Relaxed structures: BaNb on amorphous ZrO2

The learned potential PET-MAD made the oxide and the electrode by melting and quenching. DFT then relaxed the atoms toward forces of 0.1 eV/Å.

A periodic stack of oxide and electrode (Ba15Nb15O84Zr42), relaxed in r2SCAN:
156
Lattice="10.5 0 0 0 10.5 0 0 0 25.3412" pbc="T T T"
O 0.676 0.432 0.033
Zr 7.769 2.493 0.089
Zr 2.047 2.014 0.312
O 8.427 0.469 0.641
O 5.969 1.533 0.608
O 6.361 4.03 0.739
O 4.958 6.321 0.692
O 6.958 8.071 0.714
O 2.482 7.064 0.942
O 0.208 5.845 1.198
O 2.547 4.004 1.476
Zr 4.787 3.236 1.594
O 9.471 8.741 1.632
O 3.549 1.187 1.7
O 7.753 6.028 1.815
Zr 10.025 0.357 1.897
Zr 5.313 10.482 1.884
O 8.715 2.668 1.982
O 4.228 8.705 1.965
O 1.082 1.687 2.218
Zr 9.224 4.713 2.172
Zr 0.772 7.468 2.378
Zr 4.209 6.719 2.581
O 1.183 9.516 2.671
Zr 7.915 7.83 2.762
O 6.812 9.668 2.896
O 5.847 2.052 3.061
O 4.538 4.727 3.192
Zr 2.382 0.526 3.34
O 0.256 4.153 3.448
O 9.714 6.752 3.4
O 2.313 6.452 3.459
Zr 2.181 4.276 3.646
O 5.92 7.142 3.744
O 9.351 0.73 3.779
O 7.924 4.307 3.895
Zr 7.815 2.236 3.974
O 3.06 2.458 4.135
O 4.311 10.483 4.056
O 8.095 8.491 4.738
Zr 6.2 9.286 4.943
Zr 4.842 1.886 5.006
Zr 6.238 5.352 4.984
O 6.655 0.748 5.244
O 1.633 0.266 5.285
O 6.121 3.332 5.553
O 1.963 4.61 5.641
O 8.835 2.304 5.738
Zr 10.148 0.661 5.778
Ba 9.786 4.747 5.839
O 4.71 5.807 6.181
O 7.545 6.231 6.176
O 4.842 8.776 6.329
Zr 3.13 9.794 6.46
Zr 2.781 6.175 6.647
O 2.128 8.092 6.721
Zr 8.666 8.153 6.676
O 4.165 1.206 6.786
O 9.154 10.135 7.123
Ba 7.197 1.759 7.6
Ba 2.11 2.791 7.58
Ba 5.883 7.122 8.264
O 8.552 7.575 8.654
Nb 1.745 8.141 8.816
Nb 10.188 6.448 8.975
Nb 2.345 5.691 9.518
Ba 4.048 0.747 9.847
Ba 9.517 9.848 9.838
Nb 3.525 7.755 10.924
Ba 0.045 3.288 11.311
Nb 0.783 6.904 11.414
Nb 1.919 9.67 11.932
Nb 2.959 4.972 12.313
Ba 7.4 7.013 12.479
Nb 4.477 9.626 12.819
Ba 7.35 1.084 13.123
Nb 3.355 1.542 13.357
Nb 3.069 7.442 13.514
Nb 0.744 0.784 13.681
Nb 0.371 8.569 13.733
Nb 0.744 5.798 13.758
Nb 2.039 3.53 14.274
Nb 2.622 9.967 14.898
Ba 5.767 3.988 15.366
Ba 6.336 9.111 16.075
Ba 2.914 6.643 16.788
Ba 9.611 6.797 16.831
Ba 9.64 1.493 16.884
Ba 2.679 2.375 17.355
O 5.081 3.363 17.765
O 7.592 0.138 18.048
O 7.798 2.882 18.226
Zr 6.198 1.62 18.385
O 5.053 6.541 18.47
O 8.151 7.978 18.604
O 2.805 4.713 18.694
O 1.097 7.018 18.866
O 0.258 3.1 19.13
O 9.382 5.393 19.128
Zr 4.751 8.495 19.212
O 4.944 0.077 19.312
Zr 4.813 4.722 19.29
O 0.122 10.133 19.294
Zr 1.042 5.079 19.569
Zr 8.603 9.765 19.606
Zr 8.709 3.538 19.811
Zr 1.615 8.739 19.865
O 5.551 2.508 20.212
O 6.842 4.866 20.207
Zr 7.97 6.651 20.171
O 9.106 1.478 20.309
Zr 0.746 1.481 20.584
O 2.604 2.553 20.605
O 6.287 7.813 20.7
O 3.526 7.972 20.701
O 2.285 0.041 20.864
Zr 4.101 1.104 20.928
O 8.972 8.211 21.09
O 7.333 10.347 21.08
O 4.327 4.814 21.313
O 1.842 5.535 21.338
O 8.145 3.242 21.828
O 9.116 5.63 21.794
O 0.516 3.264 21.864
O 1.104 8.139 21.903
Zr 6.054 3.795 22.097
O 10.402 0.454 22.279
Zr 8.379 1.183 22.336
Zr 2.586 3.839 22.351
Zr 2.942 7.117 22.382
Zr 6.369 8.861 22.425
O 4.952 10.426 22.39
O 4.287 2.574 22.529
Zr 9.843 7.314 22.737
Zr 9.72 4.113 23.26
O 4.93 7.692 23.354
O 6.63 2.147 23.468
O 6.433 5.067 23.477
Zr 1.2 10.033 23.601
O 7.575 10.139 23.562
O 3.031 5.486 23.697
O 7.885 7.486 23.698
O 0.29 5.828 23.822
O 2.709 0.881 23.967
O 9.2 2.229 23.985
O 2.539 8.478 23.952
Zr 4.861 1.232 24.135
O 10.197 8.723 24.218
O 1.281 3.475 24.372
O 3.934 2.832 25.088
Zr 8.385 9.089 25.098
O 8.684 4.471 25.174
Zr 6.873 5.969 25.23
Zr 4.094 8.105 25.22
O 4.922 9.934 25.19
Zr 1.758 5.328 25.308

A periodic stack of oxide and electrode (Ba15Nb15O84Zr42), relaxed in r2SCAN:
156
Lattice="10.5 0 0 0 10.5 0 0 0 25.8844" pbc="T T T"
Zr 3.42 7.365 0.395
Zr 6.855 5.739 0.547
Zr 8.626 9.164 0.461
O 2.488 0.483 0.6
Zr 9.758 4.056 0.565
O 8.554 2.206 0.685
O 4.618 9.023 0.688
O 1.052 2.738 0.832
O 4.922 6.216 1.043
O 1.704 8.286 1.038
Zr 6.452 2.289 1.065
O 0.701 5.221 1.205
O 10.339 10.495 1.175
O 7.093 7.84 1.255
O 9.627 7.846 1.58
O 5.234 0.802 1.705
O 6.054 4.118 1.729
O 8.466 5.247 1.804
O 3.162 4.01 1.935
O 7.768 10.219 1.953
Zr 1.759 9.999 2.23
Zr 0.844 6.79 2.348
Zr 5.805 9.457 2.35
Zr 9.262 1.265 2.591
O 3.077 6.894 2.594
O 9.803 3.238 2.731
Zr 4.533 5.267 2.829
Zr 1.486 3.203 3.04
O 7.32 2.12 3.102
Zr 8.059 7.18 3.056
O 0.787 1.006 3.329
O 3.54 9.709 3.337
Zr 7.493 4.208 3.479
O 5.955 7.96 3.734
O 9.98 6.586 3.791
O 1.214 8.559 3.779
O 3.088 2.176 3.858
O 1.599 5.088 3.874
O 5.532 4.009 4.142
O 5.934 0.058 4.277
Zr 3.252 7.767 4.52
O 9.047 0.914 4.646
O 7.727 5.865 4.629
O 8.408 8.517 4.707
Zr 3.925 0.772 4.864
O 4.179 5.971 4.861
Zr 7.15 1.522 5.237
O 0.714 3.059 5.154
Zr 10.33 7.927 5.313
Zr 0.391 1.013 5.631
Zr 6.479 8.809 5.615
O 7.726 3.46 5.667
Zr 1.118 4.934 5.814
O 1.82 7.137 5.869
O 4.345 8.915 5.852
O 5.104 2.096 5.963
Zr 4.677 4.177 5.986
O 2.36 0.655 6.173
O 0.061 9.612 6.445
O 9.943 6.159 6.502
Zr 7.788 5.549 6.594
O 7.124 10.488 6.605
O 2.779 4.269 6.768
O 7.105 7.445 7.035
O 5.939 4.883 7.326
Ba 2.445 9.042 7.761
Ba 8.653 9.463 8.417
Ba 2.215 2.421 8.749
Ba 8.226 2.797 8.833
Ba 10.366 6.131 9.721
Ba 5.785 6.241 9.661
Ba 5.075 0.185 11.448
Nb 2.408 8.269 11.373
Nb 0.62 9.916 11.394
Nb 10.229 3.278 11.708
Nb 8.908 0.904 11.886
Nb 8.588 8.518 12.129
Ba 2.974 4.622 12.592
Nb 8.161 5.94 12.638
Nb 7.571 3.503 12.653
Nb 0.473 7.275 13.023
Nb 0.903 1.615 13.289
Nb 2.26 9.382 13.633
Nb 7.612 10.037 13.91
Nb 9.976 4.537 14.011
Ba 5.204 7.588 14.042
Nb 8.796 2.082 14.334
Nb 10.304 9.89 14.289
Nb 9.024 7.573 14.752
Ba 4.898 1.939 15.102
Ba 7.336 5.188 16.519
Ba 1.197 6.142 16.647
Ba 0.858 2.421 17.024
Ba 8.175 10.151 17.255
Ba 2.038 9.57 17.427
O 10.416 0.479 18.574
O 0.739 4.384 19.013
O 3.02 2.383 19.242
O 7.817 5.343 19.21
O 1.727 7.592 19.247
O 4.003 9.511 19.317
O 4.035 5.681 19.636
O 5.777 7.574 19.693
O 7.496 0.256 19.828
Zr 2.661 4.201 19.761
O 8.613 2.611 19.984
Zr 9.457 4.517 20.017
Zr 3.595 7.619 20.189
Zr 9.724 0.858 20.336
Zr 3.07 0.661 20.398
Zr 5.97 9.51 20.381
O 5.826 3.73 20.503
Zr 6.227 5.697 20.473
O 5.138 0.878 20.856
O 9.98 6.264 20.898
Zr 0.52 7.937 20.91
Zr 6.804 2.066 20.965
O 9.662 9.428 21.025
O 1.894 9.646 21.079
O 0.869 1.766 21.192
O 2.426 4.203 21.716
O 4.5 8.742 21.744
O 2.26 7.292 21.913
O 9.695 3.96 22.018
O 7.027 8.787 22.021
O 7.496 5.541 22.169
O 4.941 6.176 22.246
O 8.39 0.916 22.368
Zr 0.941 3.127 22.74
O 6.748 2.757 22.869
O 10.023 7.789 23.011
Zr 2.779 9.319 22.958
Zr 8.748 9.409 22.986
Zr 9.492 5.79 23.12
Zr 2.915 5.785 23.317
Zr 6.013 4.599 23.482
O 0.923 5.157 23.512
Zr 5.699 8.093 23.5
O 4.102 4.239 23.909
O 4.612 9.907 23.969
O 1.422 10.216 24.046
O 3.606 7.643 24.174
Zr 8.017 1.9 24.27
O 2.031 2.407 24.321
O 9.989 2.659 24.437
O 7.544 8.656 24.515
O 6.153 6.371 24.567
O 9.266 0.053 24.714
O 8.971 5.449 25.035
O 6.945 3.784 25.204
O 6.561 0.945 25.271
Zr 0.667 1.033 25.346
O 2.683 5.647 25.404
Zr 4.419 0.45 25.674
Zr 2.893 3.625 25.805
O 4.511 2.486 25.868
